Relaxed structures from a DFT study of these cases:
- the reaction Hf(hfac)2* + F* + Hhfac(g) → Hf(hfac)3* + HF(g) at a top Hf atom (originally bonded to already come out onto the surface, 6.3 Å from its site, and has 6 F) on fluorinated monoclinic HfO2(-111), with 18.3 F per nm²
- the reaction Hf(hfac)3* + F* → Hf vacancy + HfF(hfac)3(g) at a top Hf atom (originally bonded to already come out onto the surface, 6.3 Å from its site, and has 6 F) on fluorinated monoclinic HfO2(-111), with 18.3 F per nm²
- the reaction Hf* + 4 F* → Hf vacancy + HfF4(g) at a top Hf atom (originally bonded to already come out onto the surface, 6.3 Å from its site, and has 6 F) on fluorinated monoclinic HfO2(-111), with 18.3 F per nm²
- the reaction Hf* + 4 F* + 3 Hhfac(g) → Hf vacancy + HfF(hfac)3(g) + 3 HF(g) at a top Hf atom (originally bonded to already come out onto the surface, 6.3 Å from its site, and has 6 F) on fluorinated monoclinic HfO2(-111), with 18.3 F per nm²
- a top Hf atom (originally bonded to already come out onto the surface, 6.3 Å from its site, and has 6 F) carrying 2 hfac (the surface has 2 F fewer) on fluorinated monoclinic HfO2(-111), with 18.3 F per nm²
- a top Hf atom (originally bonded to already come out onto the surface, 6.3 Å from its site, and has 6 F) carrying 3 hfac (the surface has 3 F fewer) on fluorinated monoclinic HfO2(-111), with 18.3 F per nm²

They can include metastable forms and reference structures, such as a clean host or a free molecule. Learned potentials proposed many of the starting structures, and made any amorphous part.

A slab (C15F63H3Hf36O54), relaxed in r2SCAN+rVV10 with the first 48 atoms held:
171
Lattice="11.8704 0 0 -4.9449 11.0328 0 0 0 30" pbc="T T F"
F 9.338 1.95 6.002
F 3.736 5.632 6
F -1.868 9.308 6
F 6.496 1.331 6.55
F 0.893 5.012 6.549
F 7.156 8.689 6.55
F 2.478 2.904 6.79
F 8.741 6.584 6.793
F 3.136 10.257 6.793
F -0.059 2.375 6.91
F 6.208 6.051 6.912
F 0.603 9.726 6.913
F 7.902 3.656 7.112
F 2.297 7.333 7.113
F -3.308 11.009 7.113
F 10.588 0.273 7.436
F 4.982 3.952 7.436
F -0.624 7.63 7.437
O 4.238 0.622 7.831
Hf 9.644 2.478 7.787
O -1.368 4.301 7.831
Hf 4.039 6.155 7.787
O 4.898 7.978 7.832
Hf -1.566 9.832 7.787
Hf 6.326 0.195 8.047
Hf 0.721 3.875 8.045
Hf 6.986 7.552 8.046
Hf 3.796 2.488 8.232
Hf -1.809 6.166 8.234
Hf 4.457 9.844 8.233
F 8.348 0.873 8.5
F 2.743 4.551 8.499
F -2.862 8.229 8.502
Hf 0.484 0.349 8.714
Hf 6.749 4.027 8.713
Hf 1.143 7.705 8.713
F 1.806 2.053 8.871
O 5.873 2.157 8.941
F 8.072 5.729 8.873
O 0.267 5.835 8.941
F 2.467 9.407 8.875
O 6.533 9.512 8.942
O -0.677 2.062 9.205
O 5.588 5.74 9.205
O -0.017 9.419 9.206
O 8.494 3.226 9.455
O 2.889 6.904 9.455
O -2.716 10.583 9.456
O 3.788 2.916 10.189
O -1.794 6.558 10.177
O 4.483 10.302 10.159
O 6.587 0.212 10.47
O 1.003 3.857 10.517
O 7.274 7.552 10.474
O 0.21 0.256 10.803
O 6.483 3.947 10.812
O 0.871 7.61 10.817
Hf 5.46 2.004 11.112
Hf -0.071 5.643 11.115
Hf 6.153 9.315 11.073
O 4.866 7.774 11.182
O 4.197 0.421 11.263
Hf -0.267 2.301 11.259
O -1.373 4.085 11.329
Hf 5.963 5.989 11.284
Hf 0.36 9.678 11.295
Hf 8.543 3.503 11.525
O 4.033 5.359 11.544
Hf 2.921 7.135 11.5
O -1.581 9.038 11.542
Hf -2.678 10.852 11.498
O 9.651 1.695 11.599
Hf 8.344 0.131 11.683
Hf -2.848 7.456 11.712
Hf 2.766 3.78 11.838
O 8.002 5.54 12.03
O 2.405 9.244 11.961
O 1.751 1.826 12.055
O 7.225 1.916 12.283
O 1.669 5.589 12.32
O -3.969 9.256 12.304
O -1.158 6.548 12.637
O 5.08 10.175 12.618
O 4.464 2.85 12.706
F -0.235 2.501 13.341
O 5.946 6.31 13.349
O 0.441 9.996 13.366
O 3.432 7.563 13.508
O 8.705 3.672 13.635
O -2.276 10.899 13.607
O 8.047 0.031 13.876
O -3.233 7.321 13.856
O 2.323 3.598 13.974
F 0.881 7.435 14.037
Hf 7.645 5.385 14.128
Hf 2.185 9.158 14.053
O 0.193 0.01 14.169
Hf 1.452 1.625 14.253
F -0.079 4.959 14.296
F 6.179 8.674 14.439
Hf -3.511 9.333 14.445
Hf 7.679 2.103 14.451
O 6.424 3.768 14.541
Hf 5.206 10.698 14.538
F 5.654 1.293 14.647
Hf -1.194 6.806 14.608
Hf 4.475 3.343 14.782
F 9.747 1.583 14.892
O 3.958 5.267 14.899
Hf 1.808 5.457 14.923
Hf 4.789 7.066 14.927
O -1.493 8.756 14.998
Hf -0.677 10.627 15.085
F 3.335 1.621 15.227
F 3.941 9.212 15.338
F 9.302 5.56 15.477
F 6.545 6.171 15.743
F 1.159 9.646 15.721
F 2.731 7.122 15.83
F 0.678 2.132 15.909
F -2.841 10.676 15.924
F 0.156 6.485 16.105
F 7.645 1.889 16.34
F 7.762 8.524 16.268
F 5.978 10.308 16.431
F 1.871 4.476 16.516
F 4.741 3.223 16.676
F 4.477 0.003 16.94
O 5.059 7.84 17.192
F 7.998 4.317 17.742
F 2.571 8.453 17.984
Hf 6.761 9.135 18.015
C 4.522 7.076 18.118
F -0.405 8.49 18.204
O 7.327 6.961 18.307
F 2.275 6.365 18.505
O -3.041 9.075 18.5
O 0.288 0.088 18.555
F 0.034 2.709 18.587
C 6.606 5.995 18.595
C 3.095 7.408 18.601
O 4.868 10.032 18.648
F 7.472 0.214 18.673
C 5.192 6.065 18.74
C 1.311 0.737 18.937
C 7.349 4.671 18.854
C -2.174 9.889 18.919
C 2.573 0.213 19.147
F 2.124 2.963 19.107
F 6.51 3.695 19.2
C -0.83 9.221 19.237
F 8.867 1.749 19.31
C 1.038 2.207 19.283
H 3.393 0.845 19.446
H 4.665 5.346 19.351
C 8.331 0.555 19.617
F 0.116 10.097 19.571
C 4.536 10.573 19.729
F 8.242 4.834 19.835
F 3.189 7.726 19.919
O 6.649 8.751 20.084
F -1.011 8.39 20.28
F 0.705 2.264 20.596
F 7.672 0.685 20.779
C 5.136 10.344 20.973
C 6.121 9.382 21.057
H 4.763 10.829 21.859
C 6.682 8.952 22.414
F -3.868 9.171 22.446
F 6.471 7.643 22.6
F 6.121 9.617 23.428

A slab (C15F63H3Hf36O54), relaxed in r2SCAN+rVV10 with the first 48 atoms held:
171
Lattice="11.8704 0 0 -4.9449 11.0328 0 0 0 30" pbc="T T F"
F 9.338 1.95 6.002
F 3.736 5.632 6
F -1.868 9.308 6
F 6.496 1.331 6.55
F 0.893 5.012 6.549
F 7.156 8.689 6.55
F 2.478 2.904 6.79
F 8.741 6.584 6.793
F 3.136 10.257 6.793
F -0.059 2.375 6.91
F 6.208 6.051 6.912
F 0.603 9.726 6.913
F 7.902 3.656 7.112
F 2.297 7.333 7.113
F -3.308 11.009 7.113
F 10.588 0.273 7.436
F 4.982 3.952 7.436
F -0.624 7.63 7.437
O 4.238 0.622 7.831
Hf 9.644 2.478 7.787
O -1.368 4.301 7.831
Hf 4.039 6.155 7.787
O 4.898 7.978 7.832
Hf -1.566 9.832 7.787
Hf 6.326 0.195 8.047
Hf 0.721 3.875 8.045
Hf 6.986 7.552 8.046
Hf 3.796 2.488 8.232
Hf -1.809 6.166 8.234
Hf 4.457 9.844 8.233
F 8.348 0.873 8.5
F 2.743 4.551 8.499
F -2.862 8.229 8.502
Hf 0.484 0.349 8.714
Hf 6.749 4.027 8.713
Hf 1.143 7.705 8.713
F 1.806 2.053 8.871
O 5.873 2.157 8.941
F 8.072 5.729 8.873
O 0.267 5.835 8.941
F 2.467 9.407 8.875
O 6.533 9.512 8.942
O -0.677 2.062 9.205
O 5.588 5.74 9.205
O -0.017 9.419 9.206
O 8.494 3.226 9.455
O 2.889 6.904 9.455
O -2.716 10.583 9.456
O 3.786 2.922 10.195
O -1.794 6.567 10.174
O 4.476 10.29 10.162
O 6.587 0.206 10.47
O 0.998 3.842 10.507
O 7.275 7.552 10.477
O 0.214 0.262 10.803
O 6.483 3.943 10.815
O 0.873 7.623 10.81
Hf 5.456 2.005 11.115
Hf -0.069 5.64 11.101
Hf 6.152 9.316 11.081
O 4.871 7.771 11.206
O 4.196 0.422 11.257
Hf -0.27 2.304 11.259
O -1.374 4.084 11.327
Hf 5.971 5.988 11.289
Hf 0.362 9.675 11.273
Hf 8.543 3.497 11.521
Hf 2.922 7.132 11.515
O -1.578 9.04 11.534
Hf -2.684 10.848 11.488
O 9.647 1.693 11.591
O 4.043 5.357 11.558
Hf 8.346 0.126 11.695
Hf -2.847 7.46 11.714
Hf 2.763 3.793 11.846
O 8.018 5.539 12.019
O 2.39 9.242 12.005
O 1.753 1.834 12.077
O 7.217 1.906 12.291
O 1.668 5.592 12.254
O -3.967 9.26 12.303
O -1.146 6.543 12.633
O 5.088 10.199 12.615
O 4.461 2.847 12.724
F -0.23 2.517 13.348
O 5.956 6.268 13.357
O 0.408 10 13.36
O 3.429 7.55 13.54
O 8.71 3.647 13.623
O -2.25 10.895 13.577
O 8.037 0.025 13.877
O -3.212 7.321 13.859
O 2.346 3.642 14.023
Hf 7.673 5.367 14.117
F 0.871 7.461 14.053
Hf 2.191 9.134 14.088
O 0.215 0.021 14.201
Hf 1.457 1.643 14.247
F -0.002 4.992 14.323
F 6.18 8.682 14.359
Hf 7.685 2.084 14.455
Hf -3.54 9.313 14.489
O 6.44 3.747 14.56
Hf -1.168 6.804 14.595
Hf 5.207 10.703 14.554
F 5.649 1.263 14.675
Hf 4.49 3.363 14.792
F 9.753 1.594 14.883
Hf -0.699 10.623 14.942
Hf 4.842 7.064 14.956
O -1.476 8.764 15.009
O 3.971 5.275 15.055
Hf 1.834 5.459 15.115
F 3.36 1.609 15.209
F 3.91 9.239 15.333
F 9.364 5.516 15.419
F 6.652 6.14 15.725
F 1.081 9.741 15.735
F 0.703 2.192 15.905
F 2.692 7.199 15.877
F -2.75 10.709 15.881
F 0.155 6.5 16.148
F 7.635 1.777 16.335
F 7.737 8.622 16.262
F 5.901 10.312 16.421
F 4.74 3.082 16.676
F 1.882 4.478 16.694
F 5.298 7.85 16.795
F 4.333 0.044 17.203
F 8.285 4.179 17.552
F -1.013 2.954 18.072
F -2.208 5.761 18.133
Hf 6.467 9.103 18.175
F 1.985 10.437 18.296
O -3.303 9.691 18.38
O 11.454 0.315 18.522
C 8.544 5.126 18.473
O 7.615 7.31 18.456
F -0.732 9.334 18.525
O 4.478 9.882 18.513
C -1.122 10.581 18.467
C -2.648 10.756 18.522
C 7.348 6.085 18.582
C 1.828 1.007 18.721
C 0.444 1.199 18.713
H 2.503 1.84 18.845
C 6.108 5.522 18.848
H 5.979 4.451 18.863
F 2.752 6.304 18.883
C -0.145 2.585 19.016
F 0.791 3.527 19.133
C 5.077 6.38 19.217
O 5.131 7.633 19.255
F 4.449 0.284 19.358
C 2.516 10.767 19.471
F 7.397 1.066 19.609
F 3.683 4.471 19.574
F 8.752 4.505 19.643
C 3.968 10.285 19.582
C 3.724 5.806 19.659
F -0.812 2.514 20.185
O 6.664 9.429 20.253
F 1.77 10.215 20.443
C 4.556 10.356 20.848
F 3.462 6.154 20.925
C 5.85 9.928 21.085
H 3.976 10.751 21.667
C 6.446 10.053 22.49
F -4.36 10.868 22.453
F 6.854 8.857 22.928
F 5.576 10.548 23.376

A slab (C15F63H3Hf36O54), relaxed in r2SCAN+rVV10 with the first 48 atoms held:
171
Lattice="11.8704 0 0 -4.9449 11.0328 0 0 0 30" pbc="T T F"
F 9.338 1.95 6.002
F 3.736 5.632 6
F -1.868 9.308 6
F 6.496 1.331 6.55
F 0.893 5.012 6.549
F 7.156 8.689 6.55
F 2.478 2.904 6.79
F 8.741 6.584 6.793
F 3.136 10.257 6.793
F -0.059 2.375 6.91
F 6.208 6.051 6.912
F 0.603 9.726 6.913
F 7.902 3.656 7.112
F 2.297 7.333 7.113
F -3.308 11.009 7.113
F 10.588 0.273 7.436
F 4.982 3.952 7.436
F -0.624 7.63 7.437
O 4.238 0.622 7.831
Hf 9.644 2.478 7.787
O -1.368 4.301 7.831
Hf 4.039 6.155 7.787
O 4.898 7.978 7.832
Hf -1.566 9.832 7.787
Hf 6.326 0.195 8.047
Hf 0.721 3.875 8.045
Hf 6.986 7.552 8.046
Hf 3.796 2.488 8.232
Hf -1.809 6.166 8.234
Hf 4.457 9.844 8.233
F 8.348 0.873 8.5
F 2.743 4.551 8.499
F -2.862 8.229 8.502
Hf 0.484 0.349 8.714
Hf 6.749 4.027 8.713
Hf 1.143 7.705 8.713
F 1.806 2.053 8.871
O 5.873 2.157 8.941
F 8.072 5.729 8.873
O 0.267 5.835 8.941
F 2.467 9.407 8.875
O 6.533 9.512 8.942
O -0.677 2.062 9.205
O 5.588 5.74 9.205
O -0.017 9.419 9.206
O 8.494 3.226 9.455
O 2.889 6.904 9.455
O -2.716 10.583 9.456
O 3.788 2.924 10.192
O -1.792 6.568 10.175
O 4.476 10.293 10.164
O 6.589 0.205 10.47
O 1.001 3.846 10.51
O 7.275 7.554 10.479
O 0.214 0.262 10.803
O 6.483 3.945 10.815
O 0.875 7.622 10.812
Hf 5.459 2.003 11.112
Hf -0.07 5.642 11.106
Hf 6.148 9.318 11.085
O 4.196 0.421 11.247
O 4.869 7.771 11.198
Hf -0.269 2.304 11.26
O -1.373 4.085 11.322
Hf 5.974 5.989 11.286
Hf 0.361 9.676 11.273
Hf 8.544 3.499 11.522
Hf 2.923 7.134 11.514
O -1.578 9.039 11.534
Hf -2.683 10.849 11.486
O 9.65 1.694 11.594
O 4.045 5.358 11.565
Hf 8.349 0.128 11.699
Hf -2.847 7.46 11.715
Hf 2.764 3.791 11.842
O 8.022 5.539 12.017
O 2.388 9.246 12.006
O 1.753 1.833 12.076
O 7.221 1.909 12.284
O 1.668 5.593 12.269
O -3.966 9.261 12.305
O -1.152 6.542 12.639
O 5.082 10.192 12.623
O 4.453 2.832 12.715
F -0.228 2.524 13.343
O 5.973 6.291 13.348
O 0.406 10.011 13.362
O 3.43 7.557 13.535
O 8.724 3.653 13.626
O -2.243 10.891 13.567
O 8.037 0.032 13.889
O -3.213 7.326 13.867
O 2.346 3.64 14.015
F 0.869 7.472 14.03
Hf 7.683 5.37 14.122
Hf 2.193 9.14 14.086
O 0.209 0.03 14.186
Hf 1.457 1.645 14.248
F -0.016 4.994 14.329
F 6.196 8.693 14.368
Hf 7.691 2.096 14.456
O 6.432 3.756 14.501
Hf -3.54 9.326 14.478
Hf -1.175 6.811 14.604
Hf 5.211 10.706 14.571
F 5.661 1.266 14.694
Hf 4.491 3.37 14.774
F 9.751 1.595 14.894
Hf 4.858 7.06 14.936
Hf -0.7 10.628 14.945
O 3.969 5.283 15.023
O -1.486 8.776 15.016
Hf 1.837 5.477 15.07
F 3.367 1.613 15.208
F 3.91 9.239 15.341
F 9.361 5.53 15.454
F 6.646 6.105 15.722
F 1.081 9.751 15.73
F -2.785 10.759 15.847
F 0.674 2.233 15.878
F 2.692 7.212 15.865
F 0.182 6.533 16.121
F 7.634 1.94 16.348
F 7.744 8.655 16.286
F 5.894 10.325 16.439
F 4.734 3.1 16.652
F 1.886 4.53 16.677
F 5.351 7.832 16.753
F -0.668 10.892 17.249
F 10.156 2.399 17.716
Hf 6.583 9.005 18.177
F 2.189 10.512 18.181
F -1.262 6.335 18.327
O -3.25 9.941 18.344
O 8.122 7.485 18.427
F 1.163 8.608 18.376
C 2.139 0.081 18.463
C 3.671 0.174 18.528
C 1.416 1.251 18.585
H 1.897 2.216 18.603
F -0.108 3.527 18.642
F 9.021 4.887 18.621
O 4.5 9.367 18.637
O 11.23 0.085 18.688
C 0.026 1.143 18.661
C -0.839 2.409 18.725
F 4.134 1.36 18.828
C 3.494 8.629 18.814
C 2.153 9.372 18.868
C 3.474 7.259 19.034
F 5.706 4.47 19.134
H 2.538 6.734 19.146
O 5.827 7.108 19.102
C -2.206 5.914 19.183
C 4.686 6.602 19.216
F 3.549 4.509 19.348
F -0.778 10.301 19.343
C 8.681 7.056 19.463
C 4.69 5.134 19.672
F 10.347 2.439 19.876
F 1.854 9.663 20.146
F -1.596 5.479 20.29
O 6.887 9.16 20.271
C 8.508 7.498 20.775
F 4.819 5.086 21.011
C 7.621 8.519 21.075
H -2.797 7.036 21.568
C 7.462 8.988 22.525
F -4.078 10.283 22.621
F 6.188 8.853 22.911
F -3.639 8.299 23.374
